Relaxed structures from a DFT study of antisite disorder in Mo3Al (Pm-3n); long-range order parameter 0.50, where 1 is ordered and 0 random

They can include metastable forms, forms that only their symmetry keeps from distorting, and reference structures, such as a clean host or a free molecule. Many lattices were held, and may come from another functional. Learned potentials proposed many of the starting structures, and made any amorphous part.

A periodic cell (48 Al and 144 Mo atoms), relaxed in PBEsol with the lattice free:
192
Lattice="-0.0003 -9.9067 -9.8535 0.0099 -9.9073 9.8541 -14.8353 0.0071 -0.0076" pbc="T T T"
Mo -13.598 -9.897 -7.369
Mo -11.123 -9.912 -7.41
Mo -8.747 -9.903 -7.362
Mo -3.658 -9.891 -7.357
Mo -1.216 -9.94 -7.368
Al -6.199 -9.788 -7.446
Al -12.344 -7.436 -7.376
Mo -2.458 -7.433 -7.394
Mo -14.824 -12.387 -6.153
Mo -9.909 -12.387 -6.17
Al -4.8 -12.424 -6.174
Mo -14.824 -7.46 -6.17
Mo -4.927 -7.427 -6.179
Mo -9.908 -7.405 -6.071
Mo -7.368 -13.674 -4.96
Al -12.382 -11.173 -4.96
Mo -7.446 -8.6 -4.951
Mo -7.396 -6.188 -4.951
Mo -12.321 -13.701 -4.945
Mo -2.448 -13.608 -4.888
Mo -2.451 -11.153 -4.914
Al -7.505 -11.138 -4.863
Al -14.814 -9.911 -4.926
Mo -9.923 -9.934 -4.906
Al -4.961 -9.882 -4.903
Mo -12.341 -8.693 -4.939
Mo -2.453 -8.654 -4.886
Mo -2.435 -6.269 -4.933
Al -12.366 -6.191 -4.938
Al -14.815 -4.956 -4.929
Al -4.932 -4.962 -4.921
Mo -14.819 -12.39 -3.704
Mo -9.876 -12.372 -3.716
Mo -14.826 -7.445 -3.696
Mo -9.873 -7.41 -3.694
Mo -4.933 -7.42 -3.667
Mo -4.976 -12.347 -3.647
Mo -13.588 -14.856 -2.487
Mo -11.129 -14.855 -2.454
Mo -8.627 -14.864 -2.476
Mo -6.17 -14.86 -2.476
Mo -1.231 -14.841 -2.452
Al -12.359 -12.393 -2.501
Al -7.438 -12.409 -2.477
Al -2.459 -12.359 -2.458
Mo -13.572 -9.895 -2.484
Mo -11.135 -9.899 -2.456
Mo -8.638 -9.89 -2.46
Mo -6.252 -9.919 -2.458
Mo -1.168 -9.91 -2.462
Al -12.356 -7.441 -2.482
Al -7.413 -7.404 -2.462
Mo -13.588 -4.939 -2.455
Mo -11.111 -4.937 -2.48
Mo -8.651 -4.941 -2.474
Mo -6.24 -4.933 -2.484
Mo -1.171 -4.945 -2.466
Mo -12.385 -17.336 -2.442
Al -7.402 -17.325 -2.444
Mo -3.692 -14.846 -2.436
Al -3.704 -9.914 -2.432
Mo -2.501 -7.437 -2.448
Al -3.704 -4.985 -2.43
Mo -9.895 -17.323 -1.31
Mo -4.9 -17.319 -1.229
Mo -0.021 -17.339 -1.23
Mo -14.817 -12.386 -1.213
Mo -9.901 -12.397 -1.241
Mo -4.964 -12.395 -1.245
Mo -14.818 -7.423 -1.24
Mo -9.884 -7.45 -1.231
Mo -4.938 -7.418 -1.228
Mo -9.889 -2.475 -1.235
Mo -4.949 -2.458 -1.229
Mo -0.033 -2.471 -1.215
Al -9.87 -19.79 -0.014
Mo -4.99 -19.773 -0.004
Mo -12.349 -18.597 -0.007
Mo -7.419 -18.559 -0.014
Mo -2.459 -18.635 0.011
Mo -12.329 -16.105 0
Mo -7.378 -16.082 0
Al -2.486 -16.096 0.019
Al -9.86 -14.876 -0.028
Mo -0.006 -14.905 0.011
Al -4.923 -14.843 0.01
Mo -12.364 -13.623 -0.04
Mo -7.395 -13.623 -0.02
Mo -2.468 -13.568 0.001
Mo -12.351 -11.163 -0.028
Mo -7.413 -11.242 0.014
Mo -2.5 -11.143 0.008
Al -9.898 -9.935 -0.006
Mo -4.959 -9.909 0.027
Mo 0.001 -9.894 -0.006
Mo -12.342 -8.669 -0.002
Al -7.411 -8.68 -0.045
Mo -2.503 -8.662 -0.004
Mo -12.399 -6.192 -0.024
Mo -2.465 -6.236 -0.02
Mo -7.395 -6.139 0.025
Mo -9.901 -4.982 -0.024
Al -0.024 -4.955 0.01
Mo -4.909 -4.941 0.023
Mo -12.391 -3.733 0.01
Mo -7.413 -3.726 -0.007
Al -2.414 -3.704 0.015
Mo -12.339 -1.26 -0.013
Mo -7.428 -1.238 -0.032
Mo -2.49 -1.164 0.008
Al -14.81 -0.016 -0.005
Mo -4.896 -2.456 1.131
Mo -14.814 -17.367 1.229
Al -9.895 -17.333 1.229
Mo -9.894 -12.389 1.214
Mo -4.952 -12.372 1.248
Mo 0.003 -12.386 1.211
Mo -9.892 -7.428 1.234
Mo 0.001 -7.413 1.226
Mo -14.81 -2.467 1.217
Mo -9.91 -2.482 1.196
Mo -4.92 -17.33 1.263
Mo -4.971 -7.444 1.255
Al -7.459 -17.32 2.449
Mo -11.107 -14.817 2.424
Mo -8.636 -14.832 2.433
Al -8.697 -9.91 2.446
Mo -1.164 -9.901 2.447
Mo -7.427 -7.494 2.433
Al -12.369 -7.428 2.448
Mo -11.134 -4.955 2.44
Mo -13.587 -4.947 2.449
Mo -3.653 -4.932 2.426
Al -7.437 -2.464 2.436
Mo -13.605 -14.872 2.457
Mo -6.164 -14.874 2.47
Mo -1.212 -14.868 2.451
Mo -3.689 -14.818 2.463
Mo -12.368 -12.37 2.495
Mo -2.49 -12.362 2.486
Mo -7.439 -12.34 2.497
Mo -13.604 -9.89 2.474
Mo -11.204 -9.939 2.453
Mo -6.203 -9.936 2.482
Al -3.685 -9.891 2.46
Al -2.447 -7.42 2.469
Al -6.192 -5.013 2.45
Mo -1.213 -4.959 2.483
Mo -8.717 -4.945 2.457
Al -12.367 -2.487 2.461
Al -2.435 -2.466 2.451
Mo -9.889 -12.375 3.685
Mo -4.961 -12.351 3.685
Mo -0.012 -12.395 3.688
Mo -9.889 -7.426 3.691
Mo -4.924 -7.392 3.686
Mo 0.003 -7.424 3.691
Mo -9.906 -14.858 4.892
Mo -7.388 -13.662 4.906
Mo -12.361 -13.592 4.918
Al -2.415 -13.62 4.911
Al -12.375 -11.103 4.934
Al -7.418 -11.127 4.946
Mo -2.461 -11.081 4.892
Al -9.927 -9.875 4.912
Al -4.94 -9.877 4.924
Al -0.001 -9.873 4.93
Mo -12.351 -8.577 4.947
Mo -2.462 -8.643 4.92
Mo -12.378 -6.186 4.915
Mo -7.377 -6.185 4.901
Mo -9.867 -4.966 4.929
Mo -4.899 -4.945 4.887
Al 0.004 -4.95 4.925
Mo -7.419 -8.559 4.953
Mo -2.462 -6.171 4.95
Mo -0.024 -12.382 6.134
Mo -9.865 -12.411 6.152
Mo -4.896 -12.374 6.161
Mo -4.924 -7.457 6.178
Mo -9.864 -7.43 6.162
Mo -0.027 -7.425 6.157
Mo -12.375 -12.367 7.343
Al -7.407 -12.378 7.372
Al -2.446 -12.355 7.368
Mo -13.591 -9.917 7.357
Mo -11.127 -9.906 7.387
Mo -8.712 -9.893 7.355
Al -6.169 -9.868 7.425
Mo -3.648 -9.906 7.363
Mo -1.222 -9.908 7.388
Al -2.466 -7.441 7.401

A periodic cell (48 Al and 144 Mo atoms), relaxed in PBEsol with the lattice free:
192
Lattice="4.9412 -9.8633 4.9444 14.8427 4.9464 0.0104 0.0123 4.9406 14.8384" pbc="T T T"
Al 9.908 2.474 1.28
Mo 14.832 2.482 1.332
Mo 1.272 0.031 2.45
Al 2.484 -2.473 2.453
Al 7.416 -2.484 2.473
Mo 3.736 0.021 2.48
Mo 6.19 0.015 2.511
Mo 8.647 -0.014 2.477
Mo 11.131 -0.037 2.486
Mo 13.593 -0.018 2.49
Mo 16.082 0.005 2.486
Al 7.477 2.482 2.518
Al 12.354 2.461 2.472
Mo 13.637 4.946 2.526
Mo 4.949 -2.463 3.717
Mo 9.885 -2.487 3.718
Mo 14.855 -2.475 3.659
Mo 4.952 2.493 3.708
Mo 14.853 2.475 3.689
Mo 9.894 2.45 3.813
Al 4.963 -9.843 4.946
Mo 7.422 -6.166 4.946
Al 14.891 -4.934 4.936
Mo 2.492 -3.698 4.9
Mo 17.331 -3.677 4.91
Mo 2.478 -1.236 4.936
Mo 7.432 -1.24 4.95
Mo 17.321 -1.221 4.938
Mo 9.909 0.006 4.947
Mo 2.475 1.218 4.926
Mo 12.383 1.223 4.945
Mo 12.386 3.646 4.945
Mo 7.423 -8.543 4.97
Mo 12.426 -6.207 4.982
Mo 4.961 -4.984 5.014
Mo 9.955 -4.974 4.973
Mo 7.442 -3.686 4.96
Mo 12.37 -3.684 4.965
Mo 12.378 -1.234 4.959
Mo 4.956 0.015 4.966
Mo 14.855 -0.028 4.967
Mo 7.437 1.219 4.957
Mo 7.422 3.68 4.98
Mo 14.817 4.944 4.954
Mo 14.862 2.441 6.108
Al 4.893 -7.452 6.185
Mo 9.927 -7.394 6.241
Mo 4.959 -2.496 6.179
Mo 9.901 -2.474 6.173
Al 14.847 -2.484 6.197
Mo 4.931 2.487 6.199
Mo 9.925 2.488 6.213
Al 7.43 -7.362 7.443
Mo 3.69 -4.954 7.426
Mo 8.695 -4.912 7.367
Mo 13.717 -4.933 7.421
Mo 16.095 -4.905 7.432
Al 2.47 -2.494 7.407
Al 7.445 -2.451 7.425
Al 17.312 -2.466 7.412
Mo 1.269 -0.025 7.414
Mo 3.703 -0.019 7.414
Mo 6.207 0.016 7.406
Mo 8.657 0.004 7.421
Mo 11.142 -0.001 7.434
Mo 13.593 -0.013 7.428
Mo 16.082 -0.002 7.427
Mo 2.443 2.466 7.396
Al 7.418 2.482 7.423
Al 12.412 2.457 7.427
Mo 11.189 4.909 7.386
Al 8.671 4.95 7.402
Mo 13.607 4.956 7.419
Al 6.197 -4.87 7.474
Al 11.195 -4.908 7.463
Al 12.421 -2.48 7.467
Mo 4.96 -2.434 8.632
Mo 9.892 -2.445 8.638
Mo 4.96 2.46 8.65
Al 14.845 2.477 8.648
Mo 14.871 -2.436 8.744
Mo 9.927 2.47 8.665
Mo 14.836 7.393 8.684
Mo 4.919 -7.382 8.75
Mo 7.421 -6.158 9.873
Mo 4.893 -4.893 9.886
Al 9.889 -4.91 9.851
Mo 14.83 -4.914 9.886
Mo 7.425 -3.665 9.872
Mo 12.378 -3.669 9.927
Al 17.295 -3.711 9.909
Mo 2.477 -1.205 9.895
Mo 7.425 -1.208 9.895
Mo 12.391 -1.203 9.919
Al 17.278 -1.194 9.875
Al 4.949 0.015 9.884
Al 9.9 0.02 9.897
Mo 14.868 0.037 9.898
Mo 7.421 1.246 9.898
Mo 2.469 1.276 9.898
Mo 12.365 1.253 9.917
Mo 17.301 1.313 9.929
Mo 2.464 3.707 9.864
Mo 7.43 3.72 9.865
Mo 12.385 3.704 9.936
Al 14.848 4.923 9.902
Mo 9.91 4.969 9.886
Mo 12.372 6.16 9.888
Mo 4.908 -7.374 11.119
Mo 9.925 -2.451 11.107
Mo 4.955 -2.437 11.129
Mo 4.919 2.489 11.137
Mo 9.899 2.527 11.145
Mo 14.88 7.414 11.078
Mo 14.866 -2.46 11.153
Mo 14.83 2.482 11.192
Mo 8.657 -4.925 12.334
Mo 7.428 -2.437 12.347
Mo 3.731 0.028 12.348
Mo 7.393 2.533 12.339
Mo 6.24 -4.906 12.351
Mo 11.066 -4.914 12.353
Al 12.36 -2.479 12.36
Al 17.286 -2.428 12.435
Mo 6.176 0.048 12.368
Mo 11.112 0.029 12.364
Mo 13.616 0 12.394
Mo 8.647 0.054 12.368
Mo 16.01 0.064 12.387
Al 18.552 0.055 12.39
Mo 2.428 2.498 12.443
Mo 12.364 2.483 12.394
Al 17.312 2.512 12.363
Al 11.136 4.922 12.397
Mo 3.681 4.966 12.389
Mo 6.176 5.003 12.385
Mo 8.615 4.97 12.386
Mo 13.663 4.963 12.382
Mo 16.065 4.963 12.352
Al 12.436 7.378 12.357
Mo 9.878 -2.452 13.509
Mo 14.813 -2.465 13.577
Mo 4.914 -2.431 13.58
Mo 4.908 2.515 13.589
Mo 9.887 2.507 13.594
Mo 14.879 2.479 13.61
Mo 9.951 7.436 13.624
Al 14.818 7.38 13.618
Al 12.293 -1.221 14.702
Al 4.928 -4.92 14.814
Mo 12.395 -3.762 14.799
Mo 7.398 -3.663 14.799
Mo 7.399 -1.197 14.81
Al 4.931 0.034 14.837
Al 9.882 0.038 14.823
Mo 2.451 1.193 14.84
Mo 17.303 1.247 14.804
Mo 7.408 1.268 14.844
Mo 17.301 3.728 14.835
Mo 4.939 4.974 14.836
Al 9.889 4.983 14.836
Mo 12.366 6.186 14.811
Mo 12.426 8.638 14.817
Mo 9.87 -4.912 14.856
Mo 17.291 -1.211 14.856
Al 14.827 0.01 14.858
Mo 12.37 1.303 14.876
Al 2.521 3.727 14.893
Mo 7.425 3.708 14.852
Mo 12.391 3.704 14.859
Al 14.837 4.959 14.87
Mo 7.42 6.183 14.864
Al 9.819 -2.467 16.028
Mo 4.962 -2.447 16.047
Al 14.936 -2.505 16.078
Mo 4.959 2.483 16.094
Mo 9.896 2.494 16.084
Mo 14.824 2.484 16.09
Mo 6.186 -4.91 17.268
Al 7.383 -2.444 17.302
Al 12.417 -2.428 17.311
Mo 16.136 -0.057 17.303
Mo 3.712 0 17.31
Mo 6.155 0.004 17.335
Mo 8.652 -0.011 17.307
Mo 11.061 0.001 17.324
Mo 18.561 -0.034 17.316
Mo 17.322 2.446 17.285
Al 12.346 2.452 17.334
Al 13.605 0.093 17.436
Mo 4.932 -2.463 18.477
Al 9.934 -2.444 18.558

A periodic cell (48 Al and 144 Mo atoms), relaxed in PBEsol with the lattice free:
192
Lattice="0.0113 -9.9064 -9.8591 -0.0002 -9.9073 9.8599 -14.82 -4.9451 0.0089" pbc="T T T"
Mo -9.883 -12.363 -8.634
Mo -4.963 -12.371 -8.646
Mo -11.096 -14.854 -7.43
Mo -8.658 -14.863 -7.435
Mo -13.568 -14.844 -7.409
Al -12.362 -12.365 -7.398
Al -7.406 -12.389 -7.396
Mo -2.469 -12.386 -7.402
Mo -6.083 -9.905 -7.424
Mo -3.675 -9.89 -7.428
Mo -1.222 -9.882 -7.396
Mo -9.899 -12.401 -6.168
Mo -4.95 -12.393 -6.153
Mo 0.011 -12.406 -6.17
Mo -14.795 -12.37 -6.104
Mo -12.33 -13.622 -4.952
Mo -7.404 -13.632 -4.955
Mo -2.481 -13.621 -4.955
Mo -2.451 -11.126 -4.956
Mo -4.928 -9.896 -4.952
Mo -7.443 -8.765 -4.968
Mo -12.323 -18.568 -4.862
Mo -12.328 -16.079 -4.886
Mo -7.405 -16.075 -4.906
Al -14.79 -14.869 -4.931
Al -9.87 -14.876 -4.924
Al -4.945 -14.856 -4.948
Al -0.008 -14.853 -4.912
Mo -12.339 -11.155 -4.92
Mo -7.419 -11.162 -4.92
Mo -9.89 -9.92 -4.914
Mo -2.44 -8.661 -4.941
Mo -2.464 -6.186 -4.925
Mo -4.932 -12.343 -3.751
Mo -4.922 -17.318 -3.712
Mo -9.863 -12.403 -3.665
Mo 0.002 -12.386 -3.705
Al -9.951 -7.47 -3.691
Mo -4.911 -7.454 -3.718
Mo -0.012 -7.434 -3.715
Mo -9.871 -17.326 -3.61
Al -7.378 -17.3 -2.456
Al -2.466 -17.326 -2.483
Mo -13.574 -14.862 -2.45
Mo -11.115 -14.864 -2.468
Mo -8.648 -14.832 -2.465
Mo -6.141 -14.841 -2.474
Mo -3.704 -14.841 -2.475
Mo -1.234 -14.84 -2.468
Mo -12.338 -12.373 -2.452
Al -2.453 -12.373 -2.488
Mo -3.634 -9.905 -2.464
Mo -1.223 -9.893 -2.484
Al -6.172 -9.827 -2.545
Al -7.439 -7.458 -2.459
Al -2.48 -7.424 -2.451
Mo -6.171 -4.959 -2.493
Mo -1.237 -4.963 -2.469
Mo -3.687 -4.947 -2.456
Mo -13.654 -19.796 -2.438
Al -11.099 -19.792 -2.421
Mo -8.549 -19.82 -2.37
Al -12.378 -17.344 -2.446
Mo -7.337 -12.349 -2.441
Mo -13.596 -9.914 -2.448
Mo -11.146 -9.881 -2.445
Mo -8.707 -9.933 -2.425
Mo -12.353 -7.404 -2.439
Mo -0.018 -17.333 -1.32
Mo -9.852 -17.32 -1.227
Mo -4.905 -17.309 -1.226
Al -4.828 -12.474 -1.219
Mo -9.835 -12.373 -1.233
Mo -0.021 -12.368 -1.236
Mo -4.965 -7.496 -1.219
Mo -0.013 -7.459 -1.242
Mo -9.879 -7.413 -1.174
Mo -0.017 -2.476 -1.235
Mo -12.367 -23.463 -0.002
Mo -12.369 -21.049 -0.027
Al -7.38 -21.034 -0.008
Al -4.867 -19.793 -0.032
Mo -2.404 -18.568 -0.021
Mo -12.372 -18.548 -0.015
Al -7.378 -18.536 -0.012
Mo -12.335 -16.09 -0.024
Mo -2.444 -16.088 -0.021
Mo -7.384 -16.029 -0.005
Al 0 -14.851 -0.014
Al -4.907 -14.847 0.034
Mo -7.375 -13.657 0.016
Mo -12.356 -13.62 0.013
Mo -2.456 -13.616 0.007
Mo -12.322 -11.146 0.04
Mo -2.485 -11.143 -0.003
Mo -9.856 -9.892 0.032
Al -4.91 -9.926 -0.001
Al -0.034 -9.925 0.001
Mo -12.374 -8.726 0.021
Mo -7.369 -8.662 0.027
Mo -2.467 -8.66 0.001
Al -12.359 -6.192 0.029
Al -7.412 -6.187 -0.046
Mo -2.482 -6.18 0.011
Al -4.966 -4.967 -0.041
Mo -9.873 -4.948 -0.034
Mo -0.014 -4.948 0.012
Mo -7.415 -3.702 0.038
Mo -2.506 -3.718 0.014
Mo -2.438 -1.226 0.005
Mo -9.888 -19.791 0.052
Mo -9.857 -14.84 0.053
Al -7.479 -11.161 0.09
Al -14.796 -22.257 1.233
Mo -4.942 -17.321 1.233
Mo -14.789 -12.377 1.155
Mo -0.02 -12.383 1.223
Mo -4.94 -7.463 1.238
Mo -9.893 -7.416 1.209
Mo -0.009 -2.484 1.237
Mo -9.862 -17.342 1.264
Mo -9.865 -12.37 1.252
Mo -4.968 -12.346 1.317
Al -12.354 -17.333 2.447
Mo -2.422 -17.33 2.428
Al -13.594 -14.97 2.373
Al -2.475 -7.398 2.447
Mo -3.765 -4.97 2.421
Mo -6.168 -4.943 2.426
Al -1.238 -4.893 2.439
Mo -13.587 -19.799 2.468
Mo -11.158 -19.808 2.481
Al -8.651 -19.837 2.534
Mo -7.396 -17.377 2.468
Mo -8.655 -14.863 2.524
Mo -6.149 -14.887 2.504
Mo -3.677 -14.854 2.466
Mo -1.237 -14.855 2.471
Mo -11.07 -14.846 2.498
Al -12.342 -12.392 2.501
Mo -7.424 -12.414 2.514
Al -2.463 -12.369 2.46
Mo -13.53 -9.91 2.487
Mo -11.091 -9.933 2.491
Mo -8.613 -9.894 2.496
Mo -6.182 -9.912 2.452
Mo -3.689 -9.877 2.458
Mo -1.298 -9.864 2.491
Mo -12.325 -7.419 2.515
Mo -7.43 -7.396 2.455
Mo -9.901 -17.384 3.633
Mo -4.929 -17.321 3.692
Mo -9.892 -12.361 3.723
Mo -4.91 -12.367 3.715
Mo -0.007 -12.381 3.686
Al -9.871 -7.443 3.719
Mo -4.934 -7.441 3.706
Al -0.067 -7.371 3.694
Al -14.813 -19.797 4.933
Mo -12.359 -18.578 4.935
Mo -12.366 -16.171 4.936
Al -7.321 -16.139 4.893
Al -14.796 -14.862 4.945
Al -4.878 -14.855 4.94
Mo -2.458 -13.622 4.921
Mo -12.41 -11.06 4.949
Mo -7.408 -11.104 4.939
Mo -2.435 -11.149 4.934
Mo -4.95 -9.899 4.929
Mo -2.436 -8.669 4.93
Mo -7.436 -8.648 4.941
Mo -2.514 -6.183 4.936
Al -9.92 -14.906 4.952
Al -7.372 -13.617 4.962
Al -9.88 -9.906 5.016
Al -12.269 -13.618 5.054
Mo -14.807 -12.372 6.226
Mo -9.829 -12.393 6.193
Mo -4.931 -12.39 6.17
Mo -0.04 -12.388 6.159
Mo -11.137 -14.864 7.426
Mo -13.587 -14.846 7.423
Mo -8.649 -14.831 7.41
Mo -7.406 -12.398 7.426
Al -2.479 -12.393 7.398
Al -12.346 -12.336 7.397
Mo -6.146 -9.901 7.398
Mo -3.677 -9.902 7.376
Mo -1.255 -9.93 7.357
Mo -4.931 -12.379 8.624
Mo -9.866 -12.327 8.65
Al -14.807 -14.831 9.839
